Relaxed surfaces of Zr6ON5 (C2/m)

Miller indices refer to the conventional cell with roughly a = 5.7 Å, b = 9.8 Å, c = 5.7 Å, beta = 109.6°. A slab's termination, or an adsorbate's site, needn't be the most stable one. Unless it was free, the lattice is the bulk crystal's, which may come from another functional.

A (131) slab with OH added as an adsorbate (1 H, 20 N, 5 O and 24 Zr atoms), relaxed in RPBE with the first 24 atoms held:
50
Lattice="7.3114 0 0 2.9197 8.7798 0 0 0 22.0875" pbc="T T F"
N 5.154 0.716 6.236
N 3.659 3.68 6.241
N 6.608 5.139 6.221
N 0.762 2.197 6.282
O 2.202 6.58 6.347
N 5.124 8.049 6.251
Zr 2.983 1.469 6.447
Zr 5.812 2.915 6.441
Zr 1.44 4.282 6.44
Zr 4.498 5.814 6.429
Zr 7.239 7.388 6.446
Zr 0.078 0.113 6.453
Zr 6.61 5.127 8.548
Zr 5.189 0.706 8.639
O 2.925 1.474 8.645
N 5.842 2.938 8.645
Zr 3.7 3.74 8.64
N 1.488 4.386 8.604
N 4.389 5.857 8.621
N 7.317 7.324 8.618
N 2.95 8.778 8.614
Zr 7.981 2.234 8.681
Zr 9.491 6.582 8.711
Zr 5.098 7.971 8.651
Zr 5.82 2.864 10.932
N 3.665 3.659 10.942
Zr 1.503 4.376 10.889
Zr 4.332 5.87 10.94
Zr 7.348 7.375 10.934
Zr 2.93 8.779 10.873
N 5.131 0.736 10.964
N 8.021 2.206 10.981
O 6.563 5.12 11.004
N 9.494 6.586 10.972
N 5.124 8.031 10.967
Zr 2.914 1.461 11.064
Zr 0.785 2.29 13.141
Zr 3.682 3.635 13.133
Zr 9.438 6.488 13.118
Zr 5.204 8.028 13.133
Zr 4.996 0.782 13.15
N 5.864 2.929 13.272
N 8.734 4.398 13.251
N 4.391 5.859 13.293
N 7.297 7.298 13.28
O 10.229 8.778 13.253
N 2.896 1.459 13.42
Zr 6.518 5.119 13.603
O 6.61 5.1 15.602
H 5.949 5.263 16.288

A (131) slab with OH added as an adsorbate (1 H, 20 N, 5 O and 24 Zr atoms), relaxed in RPBE with the first 24 atoms held:
50
Lattice="7.3114 0 0 2.9197 8.7798 0 0 0 22.0875" pbc="T T F"
N 5.154 0.716 6.236
N 3.659 3.68 6.241
N 6.608 5.139 6.221
N 0.762 2.197 6.282
O 2.202 6.58 6.347
N 5.124 8.049 6.251
Zr 2.983 1.469 6.447
Zr 5.812 2.915 6.441
Zr 1.44 4.282 6.44
Zr 4.498 5.814 6.429
Zr 7.239 7.388 6.446
Zr 0.078 0.113 6.453
Zr 6.61 5.127 8.548
Zr 5.189 0.706 8.639
O 2.925 1.474 8.645
N 5.842 2.938 8.645
Zr 3.7 3.74 8.64
N 1.488 4.386 8.604
N 4.389 5.857 8.621
N 7.317 7.324 8.618
N 2.95 8.778 8.614
Zr 7.981 2.234 8.681
Zr 9.491 6.582 8.711
Zr 5.098 7.971 8.651
Zr 0.015 0.016 10.846
Zr 1.528 4.363 10.905
Zr 7.359 7.406 10.9
N 5.128 0.726 11.038
Zr 2.922 1.473 11.043
N 8.032 2.201 10.978
Zr 5.806 2.826 10.978
N 3.664 3.65 10.953
O 6.57 5.141 10.955
Zr 4.282 5.87 10.966
N 9.476 6.597 11.037
N 5.121 8.031 10.975
O 0.148 0.101 13.078
Zr 0.768 2.31 13.138
Zr 6.496 5.08 13.137
N 7.183 7.234 13.15
Zr 5.168 7.973 13.121
Zr 3.703 3.665 13.168
Zr 5.048 0.694 13.301
N 8.736 4.421 13.324
Zr 9.362 6.524 13.26
N 2.942 1.425 13.361
N 5.857 2.867 13.38
N 4.343 5.875 13.369
O 8.77 8.063 14.994
H 9.519 8.418 15.5

A (10-1) slab with OH added as an adsorbate (1 H, 20 N, 5 O and 24 Zr atoms), relaxed in RPBE with the first 24 atoms held:
50
Lattice="6.5374 0 0 0 9.8171 0 0 0 22.1326" pbc="T T F"
N 4.905 4.909 6.223
N 1.643 1.64 6.283
N 4.899 1.637 6.265
O 1.643 4.909 6.324
N 1.643 8.177 6.283
N 4.899 8.18 6.265
Zr 0.003 0 6.476
Zr 3.274 0 6.461
Zr 3.329 3.206 6.466
Zr 6.474 3.215 6.457
Zr 3.329 6.611 6.466
Zr 6.474 6.602 6.457
Zr 4.907 4.909 8.543
N 3.27 3.272 8.646
N 3.27 6.545 8.646
N 0.013 0 8.654
O 3.261 0 8.684
Zr 1.597 1.69 8.66
Zr 4.949 1.683 8.664
N 0.009 3.298 8.663
Zr 1.642 4.909 8.721
N 0.009 6.519 8.663
Zr 1.597 8.127 8.66
Zr 4.949 8.134 8.664
Zr 0.025 0 10.932
Zr 3.245 3.233 10.936
Zr 3.245 6.584 10.936
N 1.642 1.645 10.969
N 4.92 1.653 10.978
Zr 0.042 3.234 10.956
N 1.645 4.909 10.984
O 4.916 4.909 11.042
Zr 0.042 6.583 10.956
N 1.642 8.172 10.969
N 4.92 8.164 10.978
Zr 3.273 0 11.115
Zr 1.644 4.909 13.136
Zr 1.727 1.639 13.165
Zr 4.845 1.671 13.161
Zr 4.845 8.146 13.161
Zr 1.727 8.178 13.165
N 3.301 3.278 13.291
N 6.536 3.285 13.266
N 3.301 6.539 13.291
N 6.536 6.532 13.266
O 0.015 0 13.369
N 3.295 0 13.479
Zr 4.934 4.909 13.61
O 4.961 4.909 15.609
H 4.278 4.909 16.291

A (10-1) slab with OH added as an adsorbate (1 H, 20 N, 5 O and 24 Zr atoms), relaxed in RPBE with the first 24 atoms held:
50
Lattice="6.5374 0 0 0 9.8171 0 0 0 22.1326" pbc="T T F"
N 4.905 4.909 6.223
N 1.643 1.64 6.283
N 4.899 1.637 6.265
O 1.643 4.909 6.324
N 1.643 8.177 6.283
N 4.899 8.18 6.265
Zr 0.003 0 6.476
Zr 3.274 0 6.461
Zr 3.329 3.206 6.466
Zr 6.474 3.215 6.457
Zr 3.329 6.611 6.466
Zr 6.474 6.602 6.457
Zr 4.907 4.909 8.543
N 3.27 3.272 8.646
N 3.27 6.545 8.646
N 0.013 0 8.654
O 3.261 0 8.684
Zr 1.597 1.69 8.66
Zr 4.949 1.683 8.664
N 0.009 3.298 8.663
Zr 1.642 4.909 8.721
N 0.009 6.519 8.663
Zr 1.597 8.127 8.66
Zr 4.949 8.134 8.664
Zr 0.014 0 10.874
O 4.924 4.908 10.917
N 1.631 1.614 11.038
N 4.911 1.63 10.992
Zr 0.062 3.222 10.989
Zr 3.226 3.232 10.981
N 1.633 4.908 10.979
Zr 0.061 6.594 10.988
Zr 3.226 6.584 10.981
N 1.63 8.201 11.038
N 4.911 8.186 10.993
Zr 3.249 -0.001 11.055
O 6.418 -0.001 13.076
N 3.446 -0.001 13.245
Zr 4.866 1.733 13.152
Zr 1.642 4.908 13.178
Zr 4.9 4.908 13.163
Zr 4.865 8.083 13.153
Zr 1.703 1.621 13.307
Zr 1.702 8.191 13.308
N 0.012 3.245 13.369
N 3.261 3.248 13.396
N 0.013 6.571 13.368
N 3.259 6.569 13.395
O 1.462 9.807 15.018
H 2.271 9.808 15.557

A (131) slab with CO added as an adsorbate (1 C, 20 N, 5 O and 24 Zr atoms), relaxed in r2SCAN with the first 24 atoms held:
50
Lattice="7.255 0 0 2.8988 8.7106 0 0 0 22.0274" pbc="T T F"
N 5.12 0.704 6.229
N 6.565 5.094 6.216
N 5.084 7.981 6.247
N 0.762 2.175 6.291
N 3.631 3.649 6.253
Zr 0.074 0.104 6.438
Zr 2.969 1.444 6.438
Zr 5.772 2.889 6.431
Zr 1.428 4.251 6.43
Zr 4.472 5.769 6.418
O 2.193 6.52 6.388
Zr 7.189 7.323 6.434
Zr 6.559 5.082 8.529
Zr 5.143 0.701 8.614
O 2.898 1.466 8.629
N 5.798 2.911 8.621
Zr 3.674 3.702 8.623
N 1.483 4.349 8.578
N 4.353 5.809 8.596
N 7.268 7.259 8.597
Zr 5.07 7.911 8.625
N 2.931 8.703 8.58
Zr 7.923 2.209 8.662
Zr 9.423 6.53 8.697
Zr 2.929 8.705 10.835
N 5.088 0.72 10.939
Zr 5.763 2.845 10.901
N 3.646 3.641 10.932
Zr 1.511 4.328 10.853
O 6.546 5.051 10.919
Zr 4.328 5.843 10.904
N 9.409 6.538 10.949
Zr 7.244 7.331 10.894
Zr 2.882 1.446 10.997
N 7.948 2.19 10.953
N 5.064 8.005 10.961
O 7.245 0.031 13.129
Zr 4.972 0.773 13.104
Zr 0.762 2.278 13.098
Zr 3.667 3.639 13.099
Zr 9.371 6.441 13.075
N 5.816 2.888 13.243
N 8.687 4.356 13.185
N 4.216 5.795 13.172
N 7.343 7.334 13.182
N 2.882 1.454 13.292
Zr 6.45 5.176 13.305
Zr 5.182 7.856 13.252
C 5.863 6.343 15.057
O 5.362 7.321 15.561

A (131) slab with CO added as an adsorbate (1 C, 20 N, 5 O and 24 Zr atoms), relaxed in r2SCAN with the first 24 atoms held:
50
Lattice="7.255 0 0 2.8988 8.7106 0 0 0 22.0274" pbc="T T F"
N 5.12 0.704 6.229
N 6.565 5.094 6.216
N 5.084 7.981 6.247
N 0.762 2.175 6.291
N 3.631 3.649 6.253
Zr 0.074 0.104 6.438
Zr 2.969 1.444 6.438
Zr 5.772 2.889 6.431
Zr 1.428 4.251 6.43
Zr 4.472 5.769 6.418
O 2.193 6.52 6.388
Zr 7.189 7.323 6.434
Zr 6.559 5.082 8.529
Zr 5.143 0.701 8.614
O 2.898 1.466 8.629
N 5.798 2.911 8.621
Zr 3.674 3.702 8.623
N 1.483 4.349 8.578
N 4.353 5.809 8.596
N 7.268 7.259 8.597
Zr 5.07 7.911 8.625
N 2.931 8.703 8.58
Zr 7.923 2.209 8.662
Zr 9.423 6.53 8.697
Zr 0.002 0.006 10.829
Zr 1.496 4.327 10.843
N 5.085 0.732 10.926
Zr 5.77 2.852 10.909
N 3.629 3.63 10.93
O 6.546 5.084 10.875
Zr 4.316 5.826 10.927
N 9.409 6.529 10.95
Zr 7.262 7.326 10.894
N 5.064 7.974 10.949
Zr 2.881 1.445 10.998
N 7.954 2.191 10.953
Zr 4.968 0.769 13.098
Zr 0.759 2.28 13.1
Zr 3.662 3.64 13.112
Zr 9.361 6.432 13.083
Zr 5.141 7.937 13.106
O 7.239 0.008 13.154
N 5.808 2.836 13.235
N 8.692 4.352 13.18
N 7.246 7.286 13.229
N 2.87 1.442 13.323
Zr 6.428 5.074 13.26
N 4.256 5.859 13.256
C 6.119 5.011 15.474
O 5.877 4.968 16.603

A (131) slab (20 N, 4 O and 24 Zr atoms), relaxed in HSE06+D4 with the first 24 atoms held:
48
Lattice="7.255 0 0 2.8988 8.7106 0 0 0 22.0274" pbc="T T F"
N 5.12 0.704 6.229
N 6.565 5.094 6.216
N 5.084 7.981 6.247
N 0.762 2.175 6.291
N 3.631 3.649 6.253
Zr 0.074 0.104 6.438
Zr 2.969 1.444 6.438
Zr 5.772 2.889 6.431
Zr 1.428 4.251 6.43
Zr 4.472 5.769 6.418
O 2.193 6.52 6.388
Zr 7.189 7.323 6.434
Zr 6.559 5.082 8.529
Zr 5.143 0.701 8.614
O 2.898 1.466 8.629
N 5.798 2.911 8.621
Zr 3.674 3.702 8.623
N 1.483 4.349 8.578
N 4.353 5.809 8.596
N 7.268 7.259 8.597
Zr 5.07 7.911 8.625
N 2.931 8.703 8.58
Zr 7.923 2.209 8.662
Zr 9.423 6.53 8.697
Zr 1.519 4.322 10.822
Zr 2.917 8.709 10.798
N 5.085 0.725 10.894
N 7.953 2.182 10.909
Zr 5.767 2.829 10.877
N 3.642 3.618 10.877
O 6.539 5.068 10.854
Zr 4.293 5.835 10.878
N 9.408 6.538 10.902
Zr 7.271 7.331 10.876
N 5.073 7.985 10.887
Zr 2.874 1.45 10.953
Zr 4.963 0.758 13.047
Zr 8.006 2.282 13.032
Zr 3.679 3.65 13.04
Zr 6.468 5.091 13.025
Zr 9.354 6.422 13.027
Zr 5.159 7.904 13.03
O 7.253 0.011 13.106
N 2.882 1.443 13.233
N 5.803 2.879 13.216
N 8.678 4.354 13.168
N 4.317 5.818 13.24
N 7.255 7.261 13.23

A (131) slab with CO added as an adsorbate (1 C, 20 N, 5 O and 24 Zr atoms), relaxed in HSE06+D4 with the first 24 atoms held:
50
Lattice="7.255 0 0 2.8988 8.7106 0 0 0 22.0274" pbc="T T F"
N 5.12 0.704 6.229
N 6.565 5.094 6.216
N 5.084 7.981 6.247
N 0.762 2.175 6.291
N 3.631 3.649 6.253
Zr 0.074 0.104 6.438
Zr 2.969 1.444 6.438
Zr 5.772 2.889 6.431
Zr 1.428 4.251 6.43
Zr 4.472 5.769 6.418
O 2.193 6.52 6.388
Zr 7.189 7.323 6.434
Zr 6.559 5.082 8.529
Zr 5.143 0.701 8.614
O 2.898 1.466 8.629
N 5.798 2.911 8.621
Zr 3.674 3.702 8.623
N 1.483 4.349 8.578
N 4.353 5.809 8.596
N 7.268 7.259 8.597
Zr 5.07 7.911 8.625
N 2.931 8.703 8.58
Zr 7.923 2.209 8.662
Zr 9.423 6.53 8.697
Zr 1.509 4.331 10.832
Zr 2.937 8.702 10.816
N 5.089 0.721 10.902
N 7.944 2.191 10.914
Zr 5.76 2.84 10.869
N 3.644 3.634 10.897
O 6.548 5.039 10.877
Zr 4.333 5.837 10.869
N 9.415 6.539 10.91
Zr 7.24 7.339 10.862
N 5.065 8.009 10.912
Zr 2.88 1.447 10.953
Zr 4.97 0.765 13.043
Zr 0.765 2.281 13.037
Zr 3.673 3.641 13.042
Zr 9.367 6.43 13.021
O 7.238 0.037 13.085
N 8.694 4.348 13.138
N 4.209 5.787 13.127
N 7.355 7.333 13.136
N 2.89 1.458 13.221
N 5.813 2.891 13.175
Zr 6.45 5.187 13.223
Zr 5.191 7.84 13.181
C 5.88 6.361 14.965
O 5.392 7.329 15.483
